Relaxed surfaces of UHf3C4 (P4/nmm)

Miller indices refer to the conventional cell with roughly a = 3.3 Å, c = 18.8 Å. A slab's termination, or an adsorbate's site, needn't be the most stable one. Unless it was free, the lattice is the bulk crystal's, which may come from another functional.

A (001) slab (8 C, 6 Hf and 2 U atoms), relaxed in PBEsol:
16
Lattice="3.2935 0 0 0 3.2935 0 0 0 31.7777" pbc="T T F"
U 2.47 2.47 7.757
C 0.823 0.823 7.935
C 2.47 2.47 10.047
Hf 0.823 0.823 10.216
C 0.823 0.823 12.434
Hf 2.47 2.47 12.481
C 2.47 2.47 14.733
Hf 0.823 0.823 14.754
C 0.823 0.823 17.045
Hf 2.47 2.47 17.024
Hf 0.823 0.823 19.297
C 2.47 2.47 19.343
Hf 2.47 2.47 21.562
C 0.823 0.823 21.731
C 2.47 2.47 23.842
U 0.823 0.823 24.021
